Relaxed structures from a DFT study of an O vacancy holding one H in amorphous In-Ga-Sn-Zn oxide (In:Ga:Sn:Zn = 2:1:1:2)

They can include metastable forms and reference structures, such as a clean host or a free molecule. Learned potentials proposed many of the starting structures, and made any amorphous part.

A periodic cell (Ga10HIn20O84Sn10Zn20, charge +1), relaxed in HSE06:
145
Lattice="12.1761 0 0 0 12.1761 0 0 0 12.1761" pbc="T T T"
Ga 1.918 0.941 0.017
Ga 6.504 3.759 0.249
Zn 3.179 5.375 0.195
O 9.053 0.087 0.293
O 0.166 0.548 0.443
O 4.691 3.882 0.398
In 10.38 2.087 0.486
O 7.295 2.205 0.746
O 3.011 11.755 0.717
Zn 9.694 10.471 0.844
In 7.006 0.174 1.021
O 1.561 8.103 1.043
O 2.368 2.338 1.075
Ga 6.042 6.7 1.156
O 7.115 5.205 1.329
O 1.587 5.304 1.328
Zn 0.891 3.574 1.388
O 11.102 6.897 1.407
Zn 3.546 8.357 1.448
In 9.329 5.818 1.461
O 4.248 6.539 1.48
O 6.657 8.371 1.607
Zn 0.179 9.413 1.58
Ga 3.986 2.897 1.748
O 9.664 3.773 1.845
O 5.633 11.039 1.979
Sn 0.626 6.682 2.353
O 4.749 1.405 2.492
O 10.337 1.45 2.505
Zn 8.057 2.722 2.459
O 8.468 10.533 2.476
O 11.509 10.842 2.524
Sn 3.849 11.697 2.617
In 0.167 0.562 2.715
Zn 8.247 8.568 2.848
O 3.221 9.73 2.817
O 0.475 2.687 3.142
O 7.397 0.777 3.173
O 3.526 3.881 3.213
O 8.556 6.687 3.195
Zn 3.939 5.745 3.35
O 6.533 3.363 3.476
O 0.512 8.484 3.458
In 9.384 12.107 3.547
O 2.23 0.514 3.573
In 10.788 3.522 3.732
O 2.289 6.711 3.721
In 6.635 10.826 3.803
O 11.761 5.589 3.855
In 7.149 5.263 4.035
O 5.577 6.577 3.98
O 9.933 8.716 4.244
Sn 5.801 1.69 4.329
In 2.282 2.693 4.339
Sn 2.365 8.721 4.416
O 9.155 4.612 4.544
In 11.688 10.038 4.529
O 4.851 11.806 4.49
O 11.216 12.153 4.638
O 7.068 8.998 4.661
In 9.982 6.575 4.949
O 1.547 10.395 5.155
O 8.322 11.308 5.215
Ga 5.705 7.888 5.267
O 4.048 1.947 5.443
In 1.045 5.898 5.408
O 4.066 8.654 5.431
O 10.36 2.546 5.536
In 2.717 12.045 5.628
O 1.56 3.979 5.739
O 7.191 1.769 5.82
Sn 8.878 9.418 5.826
Ga 11.222 1.073 6.135
O 6.938 4.88 6.075
O 1.613 7.759 6.106
In 8.5 3.468 6.29
O 0.883 1.136 6.422
O 8.727 7.523 6.484
O 10.839 9.706 6.465
O 4.058 5.627 6.58
O 11.474 6.349 6.597
Zn 3.412 7.489 7.03
Zn 2.895 4.174 7.137
H 9.553 4.877 7.068
O 5.99 7.564 7.088
In 7.901 0.163 7.163
Zn 12.136 8.076 7.238
Zn 4.804 1.841 7.332
O 10.088 0.293 7.383
O 8.011 10.048 7.535
Sn 5.801 5.462 7.597
O 2.801 11.928 7.647
O 5.87 0.274 7.725
O 5.759 3.464 8.146
Zn 12.13 4.854 8.121
O 1.718 5.523 8.143
O 3.111 2.541 8.182
O 8.593 2.718 8.248
Zn 9.514 6.066 8.23
Sn 7.579 8.209 8.287
In 11.087 10.813 8.257
Sn 1.527 1.25 8.385
O 3.345 8.528 8.624
O 0.337 9.299 8.579
O 7.418 6.159 8.74
O 0.186 2.792 8.768
In 2.197 10.247 8.826
O 9.404 7.878 9.116
Zn 10.331 2.914 9.151
O 4.61 5.919 9.244
O 0.555 11.871 9.239
Sn 7.006 2.563 9.435
O 10.68 4.857 9.351
O 7.731 0.548 9.521
Ga 2.793 5.672 9.573
O 6.398 9.043 9.747
In 5.715 11.825 9.699
O 3.816 11.154 10.012
In 4.639 7.855 10.085
O 10.231 10.98 10.112
Zn 3.775 2.703 10.168
O 5.412 1.729 10.343
O 2.108 1.552 10.488
Ga 9.172 0.188 10.596
Zn 0.897 3.215 10.573
O 9.988 1.841 10.693
O 2.611 4.227 10.702
Zn 7.675 5.922 10.655
O 7.245 4.01 10.774
O 12.018 7.116 10.764
O 2.789 6.928 10.959
In 10.215 8.195 11.016
O 1.719 9.806 11.034
Zn 12.041 11.164 11.091
Zn 11.168 5.378 11.195
Ga 1.296 7.999 11.352
O 6.255 7.084 11.489
O 9.357 6.195 11.595
Ga 3.377 10.481 11.605
O 6.467 11.14 11.57
Sn 6.691 9.165 11.879
O 11.825 3.624 12.019
O 4.484 9.07 11.987
O 8.647 9.117 12.01
O 11.304 9.672 12.167

A periodic cell (Ga10HIn20O84Sn10Zn20, charge +1), relaxed in r2SCAN:
145
Lattice="12.1761 0 0 0 12.1761 0 0 0 12.1761" pbc="T T T"
O 11.294 9.753 0.038
O 9.033 0.166 0.211
Zn 3.184 5.364 0.23
O 0.148 0.554 0.341
Ga 6.475 3.816 0.311
In 10.376 2.062 0.393
O 4.66 3.907 0.478
O 2.987 11.763 0.681
O 7.325 2.28 0.772
Zn 9.672 10.576 0.831
In 6.981 0.254 0.996
O 2.28 2.36 1.041
O 1.545 8.137 1.07
O 1.543 5.316 1.302
Ga 6.054 6.735 1.253
Zn 0.8 3.601 1.4
O 7.124 5.227 1.428
In 9.404 5.83 1.422
O 4.247 6.531 1.518
O 11.064 7.117 1.492
Zn 3.531 8.329 1.472
O 6.686 8.408 1.709
Zn 0.074 9.404 1.66
Ga 3.878 2.894 1.776
O 9.693 3.802 1.892
O 5.64 11.029 1.899
O 4.781 1.412 2.401
O 10.415 1.414 2.403
Sn 0.632 6.721 2.361
Zn 8.116 2.704 2.483
O 8.561 10.582 2.498
O 11.542 10.903 2.644
Sn 3.843 11.675 2.558
In 0.25 0.598 2.656
Zn 8.427 8.579 2.781
O 3.27 9.702 2.818
O 7.374 0.759 3.16
O 0.458 2.735 3.191
O 8.651 6.661 3.203
O 3.486 3.838 3.294
Zn 3.951 5.698 3.385
O 2.278 0.49 3.475
O 0.529 8.524 3.52
In 9.431 0.067 3.67
O 6.734 3.342 3.674
O 2.325 6.723 3.732
In 6.706 10.735 3.691
In 10.731 3.461 3.764
O 11.801 5.624 3.849
In 7.237 5.326 4.027
O 5.587 6.567 3.971
Sn 5.772 1.644 4.25
O 9.975 8.732 4.234
Sn 2.397 8.744 4.435
O 4.902 11.736 4.429
In 2.219 2.637 4.481
In 11.773 10.139 4.625
O 7.118 8.929 4.669
O 11.371 0.098 4.874
O 9.337 4.643 4.853
In 10.098 6.633 4.895
O 9.557 2.027 4.982
O 1.669 10.446 5.214
O 8.303 11.269 5.205
Ga 5.717 7.872 5.277
O 4.073 1.884 5.411
In 1.085 5.922 5.402
O 4.091 8.662 5.482
H 0.677 0.719 5.689
In 3.087 11.959 5.653
Sn 8.885 9.371 5.82
O 1.491 4.012 5.873
O 6.841 1.652 5.982
O 1.39 1.266 6.084
In 8.197 3.286 6.139
O 6.977 4.959 6.08
O 1.607 7.779 6.141
Ga 10.695 1.232 6.249
O 10.846 9.685 6.488
O 4.091 5.637 6.58
O 8.845 7.456 6.562
O 11.44 6.324 6.668
Zn 3.416 7.472 7.061
O 6.013 7.567 7.107
Zn 2.956 4.19 7.169
In 7.656 12.134 7.162
Zn 4.951 1.857 7.264
Zn 12.164 8.062 7.284
O 9.786 0.206 7.475
O 7.96 9.984 7.514
Sn 5.838 5.496 7.631
O 5.633 0.061 7.714
O 2.731 11.839 7.671
Zn 0.089 4.706 7.971
O 3.187 2.52 8.136
O 5.799 3.485 8.144
Zn 9.801 6.369 8.138
O 8.611 2.98 8.16
O 1.771 5.567 8.162
In 11.014 10.797 8.275
Sn 1.599 1.22 8.363
Sn 7.578 8.199 8.355
O 0.256 2.779 8.725
O 3.329 8.478 8.668
O 0.274 9.27 8.652
O 7.498 6.166 8.754
In 2.155 10.192 8.849
Zn 10.384 2.894 8.968
O 10.686 4.901 9.081
O 9.448 8.029 9.171
O 0.479 11.907 9.194
O 4.654 5.917 9.293
O 7.667 0.623 9.416
Sn 7.086 2.658 9.464
Ga 2.823 5.691 9.604
O 6.405 9.046 9.805
In 5.636 11.885 9.751
O 3.757 11.149 10.046
Zn 3.823 2.736 10.124
In 4.655 7.858 10.144
O 10.182 11.002 10.144
O 2.152 1.556 10.434
O 5.454 1.795 10.371
Ga 9.12 0.244 10.5
O 9.864 1.951 10.569
Zn 0.944 3.222 10.562
O 2.647 4.219 10.704
Zn 7.693 5.971 10.668
O 7.208 4.094 10.832
O 12.014 7.084 10.785
Zn 11.142 5.319 10.975
O 2.807 6.918 11.019
O 1.681 9.774 11.033
In 10.248 8.226 11.101
Zn 12.013 11.209 11.088
Ga 1.289 7.97 11.383
O 6.532 11.178 11.539
O 9.415 6.168 11.55
O 6.288 7.099 11.572
Ga 3.326 10.441 11.623
O 11.8 3.642 11.935
O 4.49 9.076 12.032
Sn 6.695 9.2 11.95
Ga 1.915 0.945 12.133
O 8.66 9.092 12.133

A periodic cell (Ga10HIn20O84Sn10Zn20, charge +1), relaxed in HSE06:
145
Lattice="12.1761 0 0 0 12.1761 0 0 0 12.1761" pbc="T T T"
O 11.279 9.738 0.039
O 9.029 0.154 0.191
Zn 3.177 5.371 0.241
O 0.162 0.54 0.343
Ga 6.466 3.789 0.312
In 10.442 2.008 0.382
O 4.658 3.902 0.503
O 3.005 11.759 0.682
O 7.281 2.247 0.798
Zn 9.656 10.563 0.834
In 7.006 0.217 1.003
O 2.276 2.36 1.055
O 1.537 8.136 1.067
Ga 6.062 6.72 1.232
O 1.541 5.329 1.331
Zn 0.807 3.611 1.424
O 7.127 5.214 1.397
In 9.394 5.798 1.439
O 4.258 6.537 1.52
O 11.056 7.061 1.495
Zn 3.533 8.332 1.463
Zn 0.115 9.432 1.643
O 6.703 8.392 1.671
Ga 3.87 2.892 1.794
O 9.694 3.792 1.941
O 5.64 11.04 1.927
O 4.752 1.413 2.435
O 10.42 1.375 2.369
Sn 0.619 6.732 2.368
Zn 8.107 2.697 2.483
O 8.564 10.602 2.511
O 11.598 10.899 2.65
Sn 3.841 11.675 2.565
In 0.234 0.605 2.708
Zn 8.381 8.572 2.821
O 3.257 9.707 2.814
O 7.345 0.75 3.174
O 0.439 2.739 3.216
O 8.634 6.631 3.216
O 3.461 3.844 3.299
Zn 3.945 5.708 3.383
O 2.272 0.485 3.469
O 0.523 8.521 3.526
In 9.408 0.099 3.701
O 6.713 3.345 3.666
O 2.315 6.735 3.728
In 6.701 10.763 3.711
In 10.719 3.464 3.798
O 11.796 5.643 3.861
O 5.598 6.547 3.985
In 7.235 5.308 4.061
O 9.953 8.722 4.242
Sn 5.761 1.651 4.251
Sn 2.389 8.743 4.426
O 4.875 11.736 4.437
In 2.213 2.655 4.492
In 11.768 10.16 4.615
O 7.108 8.94 4.651
O 11.351 0.13 4.862
O 9.49 2.017 4.91
O 9.351 4.644 4.899
In 10.086 6.635 4.898
O 1.663 10.437 5.203
O 8.28 11.258 5.208
Ga 5.718 7.871 5.267
O 4.071 1.891 5.402
In 1.068 5.941 5.395
O 4.087 8.646 5.455
In 3.05 11.969 5.628
H 0.651 0.792 5.701
Sn 8.882 9.376 5.821
O 1.497 4.044 5.87
O 6.823 1.65 5.979
O 1.414 1.274 6.075
O 6.979 4.929 6.096
O 1.62 7.776 6.13
In 8.2 3.266 6.152
Ga 10.69 1.34 6.254
O 10.839 9.715 6.465
O 4.106 5.638 6.59
O 8.845 7.471 6.566
O 11.437 6.366 6.656
Zn 3.429 7.482 7.053
O 6.027 7.558 7.088
Zn 2.958 4.203 7.172
In 7.664 12.122 7.166
Zn 4.961 1.852 7.253
Zn 0.006 8.106 7.253
O 9.764 0.205 7.419
O 7.95 9.961 7.506
Sn 5.84 5.495 7.632
O 2.744 11.852 7.651
O 5.675 0.077 7.751
Zn 0.115 4.649 7.948
O 3.195 2.52 8.136
Zn 9.867 6.382 8.133
O 8.589 2.973 8.171
O 5.788 3.492 8.156
O 1.771 5.558 8.175
In 11.04 10.86 8.232
Sn 7.588 8.175 8.342
Sn 1.624 1.228 8.366
O 0.293 9.33 8.605
O 0.302 2.769 8.748
O 3.334 8.495 8.662
O 7.465 6.163 8.757
In 2.175 10.212 8.836
Zn 10.394 2.872 8.938
O 10.717 4.883 9.067
O 9.432 7.989 9.192
O 0.504 11.928 9.165
O 4.64 5.931 9.28
O 7.676 0.643 9.452
Sn 7.069 2.655 9.457
Ga 2.82 5.692 9.612
O 6.414 9.011 9.793
In 5.644 11.905 9.775
O 3.772 11.146 10.037
Zn 3.818 2.736 10.119
In 4.652 7.86 10.127
O 10.218 11.029 10.104
O 5.452 1.8 10.368
Ga 9.146 0.253 10.49
O 2.169 1.543 10.452
O 9.935 1.931 10.571
Zn 0.959 3.206 10.583
O 2.654 4.226 10.714
Zn 7.689 5.945 10.667
O 7.212 4.06 10.839
O 12.005 7.095 10.793
Zn 11.131 5.313 10.969
O 2.797 6.928 11.013
O 1.683 9.782 11.03
In 10.234 8.201 11.116
Zn 12.016 11.184 11.073
Ga 1.285 7.977 11.38
O 9.408 6.148 11.572
O 6.279 7.091 11.558
Ga 3.336 10.445 11.612
O 6.502 11.153 11.555
Sn 6.696 9.175 11.919
O 11.811 3.633 11.955
O 4.487 9.072 12.014
O 8.65 9.112 12.085
Ga 1.924 0.941 12.154

A periodic cell (Ga10HIn20O84Sn10Zn20, charge +1), relaxed in r2SCAN:
145
Lattice="12.1761 0 0 0 12.1761 0 0 0 12.1761" pbc="T T T"
O 8.97 0.06 0.103
Zn 3.156 5.34 0.219
O 0.29 0.412 0.261
In 9.917 2.236 0.364
O 4.777 3.841 0.381
Ga 6.61 3.772 0.383
O 3.059 11.722 0.653
O 7.593 2.288 0.902
O 2.287 2.382 0.94
Zn 9.753 10.592 0.906
In 7.011 0.209 1.034
O 1.551 8.032 1.085
Ga 6.054 6.702 1.247
Zn 0.676 3.518 1.302
O 1.493 5.224 1.281
O 7.168 5.233 1.463
In 9.447 5.865 1.488
O 4.24 6.471 1.512
Zn 3.526 8.287 1.477
O 11.127 7.153 1.6
Zn 12.085 9.135 1.594
Ga 3.894 2.904 1.662
O 6.668 8.383 1.702
O 5.598 10.98 1.886
O 9.78 3.865 2.008
O 10.308 1.242 2.142
In 0.096 0.5 2.446
O 4.678 1.388 2.358
Sn 0.698 6.623 2.435
O 8.49 10.638 2.519
O 11.463 10.735 2.458
Sn 3.803 11.625 2.548
Zn 8.18 2.719 2.763
Zn 8.358 8.628 2.8
O 3.244 9.648 2.826
O 0.418 2.633 3.04
O 7.17 0.675 3.196
O 3.473 3.834 3.187
O 8.63 6.712 3.227
O 2.175 0.418 3.42
Zn 3.981 5.669 3.415
O 6.499 3.387 3.545
O 0.522 8.433 3.588
In 9.32 0.168 3.684
In 6.611 10.769 3.713
O 2.332 6.641 3.825
O 11.825 5.599 3.944
In 10.81 3.471 3.978
In 7.243 5.295 4.031
O 5.611 6.568 3.963
Sn 5.635 1.676 4.208
In 2.208 2.515 4.189
O 9.937 8.784 4.247
O 4.772 11.748 4.434
O 9.12 2.163 4.457
Sn 2.374 8.726 4.462
In 11.719 10.157 4.495
O 11.295 0.118 4.569
O 7.098 8.995 4.69
O 9.296 4.723 4.922
In 10.07 6.686 4.888
O 1.572 10.42 5.188
Ga 5.732 7.87 5.264
O 8.288 11.349 5.295
O 3.938 1.924 5.366
In 1.018 5.98 5.548
O 4.098 8.645 5.464
In 2.838 12.041 5.596
O 1.625 3.978 5.712
Sn 8.882 9.439 5.847
Ga 11.493 1.454 5.9
O 6.684 1.661 5.976
In 8.205 3.205 6.083
H 0.95 3.39 6.114
O 6.909 4.838 6.058
O 1.208 1.394 6.25
O 1.648 7.804 6.221
O 10.819 9.874 6.45
O 4.116 5.613 6.573
O 8.796 7.521 6.564
O 11.389 6.487 6.665
Zn 3.083 4.131 7.128
Zn 3.503 7.489 7.058
O 6.003 7.527 7.094
In 7.386 12.069 7.083
Zn 12.105 8.221 7.23
Zn 4.974 1.891 7.268
O 10.652 0.825 7.435
O 7.899 10.011 7.522
Sn 5.874 5.433 7.645
O 2.72 11.834 7.618
O 5.452 0.046 7.736
O 8.684 2.92 8.051
O 1.777 5.449 8.09
Zn 9.775 6.352 8.106
In 11.231 11.084 8.15
O 3.279 2.554 8.169
O 5.897 3.45 8.265
Sn 7.56 8.189 8.335
Sn 1.687 1.245 8.379
Zn 0.074 4.797 8.388
O 0.298 9.408 8.575
Zn 10.462 2.441 8.746
O 3.362 8.449 8.682
O 0.293 2.775 8.806
O 7.5 6.147 8.753
In 2.216 10.191 8.844
O 10.556 4.866 9.085
O 9.414 7.999 9.149
O 7.698 0.475 9.182
O 4.655 5.88 9.271
O 0.659 11.939 9.318
Sn 7.319 2.624 9.509
Ga 2.833 5.654 9.564
O 6.41 9.011 9.811
In 5.624 11.911 9.774
O 10.263 11.081 9.968
O 3.763 11.131 10.058
Zn 3.996 2.768 10.182
In 4.668 7.809 10.165
Ga 9.049 0.129 10.435
O 2.319 1.585 10.424
O 5.653 1.785 10.447
O 9.44 2.012 10.47
Zn 0.995 3.148 10.652
O 2.675 4.209 10.701
Zn 7.709 5.956 10.677
O 11.997 7.02 10.759
O 7.345 4.066 10.901
Zn 11.047 5.26 10.972
O 2.795 6.868 10.989
In 10.22 8.227 11.036
O 1.719 9.678 11.022
Zn 12.062 11.162 11.062
Ga 1.273 7.901 11.392
O 6.506 11.173 11.541
O 9.413 6.198 11.612
O 6.298 7.066 11.572
Ga 3.336 10.373 11.619
O 11.668 3.545 11.863
O 4.504 9.019 12.037
Sn 6.706 9.19 11.955
Ga 2.008 0.895 12.085
O 8.671 9.126 12.146
O 11.289 9.692 12.094

A periodic cell (Ga10HIn20O84Sn10Zn20, charge +1), relaxed in HSE06:
145
Lattice="12.1761 0 0 0 12.1761 0 0 0 12.1761" pbc="T T T"
O 8.949 0.048 0.088
Zn 3.138 5.347 0.224
O 0.321 0.393 0.277
In 9.908 2.241 0.374
O 4.788 3.825 0.395
Ga 6.615 3.753 0.376
O 3.086 11.722 0.659
O 7.589 2.27 0.911
O 2.298 2.388 0.935
Zn 9.729 10.589 0.9
In 7.029 0.181 1.051
O 1.542 8.034 1.082
Ga 6.06 6.689 1.226
Zn 0.68 3.519 1.312
O 1.482 5.234 1.297
O 7.169 5.222 1.442
In 9.447 5.846 1.507
O 4.248 6.471 1.507
Zn 3.526 8.286 1.472
O 11.116 7.143 1.609
Zn 12.084 9.143 1.585
Ga 3.899 2.9 1.671
O 6.669 8.37 1.674
O 5.603 10.992 1.917
O 9.787 3.856 2.022
O 10.291 1.214 2.123
In 0.082 0.501 2.448
O 4.668 1.389 2.387
Sn 0.686 6.637 2.43
O 8.488 10.651 2.534
O 11.488 10.733 2.47
Sn 3.808 11.626 2.561
Zn 8.18 2.73 2.767
Zn 8.319 8.625 2.825
O 3.24 9.653 2.824
O 0.419 2.614 3.039
O 7.16 0.675 3.211
O 3.464 3.831 3.187
O 8.616 6.698 3.23
O 2.182 0.415 3.422
Zn 3.974 5.675 3.404
O 6.505 3.387 3.573
O 0.52 8.431 3.594
In 9.313 0.181 3.701
In 6.61 10.791 3.736
O 2.324 6.656 3.803
O 11.815 5.613 3.933
In 10.816 3.464 4.028
O 5.616 6.556 3.98
In 7.238 5.292 4.06
Sn 5.634 1.678 4.216
In 2.21 2.511 4.184
O 9.924 8.779 4.262
O 4.763 11.746 4.443
O 9.105 2.167 4.46
Sn 2.372 8.729 4.45
In 11.715 10.16 4.49
O 11.284 0.119 4.566
O 7.091 9.01 4.687
O 9.287 4.726 4.928
In 10.056 6.687 4.886
O 1.569 10.413 5.177
Ga 5.731 7.875 5.26
O 8.282 11.35 5.312
O 3.941 1.927 5.356
O 4.093 8.635 5.444
In 1.002 5.996 5.51
In 2.819 12.041 5.586
O 1.612 4 5.691
Ga 11.518 1.47 5.886
Sn 8.884 9.445 5.854
O 6.679 1.646 5.98
H 0.903 3.431 6.049
In 8.194 3.195 6.086
O 6.92 4.834 6.078
O 1.231 1.388 6.243
O 1.664 7.79 6.198
O 10.813 9.899 6.441
O 4.127 5.606 6.589
O 11.393 6.52 6.631
O 8.802 7.539 6.574
Zn 3.057 4.137 7.123
Zn 3.51 7.493 7.052
O 6.013 7.525 7.082
In 7.364 12.049 7.094
Zn 12.14 8.248 7.193
Zn 4.968 1.885 7.269
O 10.7 0.831 7.426
O 7.888 9.998 7.517
Sn 5.872 5.435 7.648
O 2.729 11.838 7.604
O 5.461 0.05 7.769
O 8.68 2.899 8.048
O 1.779 5.444 8.104
Zn 9.824 6.389 8.102
In 11.26 11.1 8.14
O 3.273 2.553 8.167
O 5.901 3.456 8.261
Sn 7.559 8.178 8.332
Sn 1.7 1.243 8.371
Zn 0.089 4.743 8.37
O 0.333 9.439 8.533
Zn 10.463 2.406 8.744
O 3.373 8.464 8.677
O 0.305 2.757 8.811
O 7.471 6.156 8.758
In 2.239 10.207 8.842
O 10.579 4.892 9.074
O 7.704 0.483 9.185
O 9.393 7.992 9.176
O 4.646 5.89 9.266
O 0.685 11.947 9.306
Sn 7.311 2.623 9.493
Ga 2.833 5.651 9.571
O 6.411 8.991 9.806
In 5.627 11.924 9.799
O 10.29 11.123 9.947
O 3.775 11.132 10.062
Zn 3.986 2.764 10.181
In 4.665 7.809 10.153
Ga 9.059 0.141 10.43
O 2.323 1.576 10.431
O 5.657 1.792 10.43
O 9.457 2.011 10.486
Zn 0.998 3.124 10.663
O 2.672 4.212 10.707
Zn 7.709 5.94 10.676
O 11.985 7.039 10.779
O 7.352 4.041 10.893
Zn 11.04 5.263 10.968
O 2.785 6.874 10.981
O 1.724 9.684 11.023
In 10.204 8.209 11.059
Zn 12.064 11.164 11.062
Ga 1.271 7.911 11.389
O 9.408 6.186 11.637
O 6.292 7.064 11.559
Ga 3.343 10.377 11.618
O 6.478 11.157 11.56
O 11.668 3.54 11.869
Sn 6.699 9.174 11.935
O 4.5 9.014 12.024
Ga 2.029 0.891 12.099
O 8.654 9.132 12.123
O 11.266 9.694 12.092
